Relaxed structures: V9Se8

In V9Se8, a fraction x of the Se atoms was replaced by Te. Every composition used one cell of 17 atoms with 8 of these sites, and the atoms and the lattice relaxed.

V9Se8 (P1), relaxed in PBEsol:
17
Lattice="0.2202 -6.6417 0.0002 6.6624 0.0002 0.0001 1.6383 -1.6014 6.2064" pbc="T T T"
V 6.756 -6.591 0.051
V 1.699 -4.195 0.256
Se 4.435 -1.139 0.289
Se 0.859 -2.038 1.025
V 2.513 -6.474 1.225
Se 3.842 -4.314 1.465
Se 7.128 -5.256 2.113
V 3.082 -2.045 2.122
V 4.886 -6.322 2.296
V 7.599 -7.438 3.165
Se 5.194 -1.855 3.478
Se 1.805 -2.89 4.089
V 3.293 -7.296 4.335
Se 4.658 -5.184 4.483
Se 7.923 -6.024 5.157
V 3.926 -2.921 5.36
V 5.761 -7.123 5.572

V9Te8 (P1), relaxed in PBEsol:
17
Lattice="0.07 -6.9923 0.1672 7.0952 0.1637 0.1392 1.8371 -1.8007 6.887" pbc="T T T"
V 0.22 -6.965 0.338
V 1.655 -4.956 0.296
Te 4.788 -0.986 0.485
Te 1.095 -2.281 1.095
V 2.585 -6.882 1.824
Te 3.972 -4.584 1.764
V 3.368 -1.964 2.538
Te 7.401 -5.316 2.723
V 5.105 -6.675 3.08
V 7.93 -0.721 3.444
Te 5.706 -2.08 3.831
Te 1.973 -3.032 4.595
V 3.371 -7.652 4.758
Te 4.705 -5.275 5.232
Te 8.227 -6.386 5.975
V 4.265 -2.549 6.08
V 5.752 -7.51 6.173
